Relaxed surfaces of SbInO3 (R-3)

Miller indices refer to the conventional cell with roughly a = 5.5 Å, c = 18.9 Å. A slab's termination, or an adsorbate's site, needn't be the most stable one. Unless it was free, the lattice is the bulk crystal's, which may come from another functional.

A (0001) slab (4 In, 12 O and 4 Sb atoms), relaxed in r2SCAN+rVV10:
20
Lattice="5.4299 0 0 -2.715 4.7025 0 0 0 25.1203" pbc="T T F"
Sb 0 0 7.21
O 1.762 0 8.116
O -0.881 1.526 8.116
O 1.834 3.177 8.116
In 2.715 1.567 9.275
In 0 3.135 9.273
O 3.665 0.001 10.432
O 0.883 1.528 10.432
O 3.597 3.173 10.432
Sb 0 0 11.338
Sb 0 3.135 13.782
O -0.883 1.607 14.688
O 1.765 3.134 14.688
O -0.882 4.664 14.688
In 0 0 15.848
In 2.715 1.567 15.845
O 0.881 1.609 17.004
O -1.762 3.135 17.004
O 0.881 4.661 17.004
Sb 0 3.135 17.91

A (0001) slab (6 In, 18 O and 6 Sb atoms), relaxed in r2SCAN+rVV10 with the first 10 atoms held:
30
Lattice="5.4299 0 0 -2.715 4.7025 0 0 0 31.7045" pbc="T T F"
Sb 0 3.135 13.754
O -0.889 1.59 14.667
O 1.782 3.138 14.667
O -0.894 4.677 14.667
In 2.715 1.567 15.843
In 0 0 15.861
O 0.894 1.593 17.037
O -1.782 3.132 17.037
O 0.889 4.68 17.037
Sb 0 3.135 17.95
Sb 0 0 7.208
O 1.761 0 8.115
O -0.881 1.525 8.115
O 1.834 3.177 8.115
In 2.715 1.567 9.272
In 0 3.135 9.27
O 3.665 0.001 10.428
O 0.883 1.528 10.428
O 3.597 3.174 10.428
Sb 0 0 11.336
Sb 2.715 1.567 20.369
O 1.832 0.039 21.276
O 4.48 1.567 21.276
O 1.833 3.096 21.276
In 0 0 22.432
In 0 3.135 22.435
O 3.596 0.042 23.59
O 0.954 1.567 23.59
O 3.596 3.093 23.59
Sb 2.715 1.567 24.496
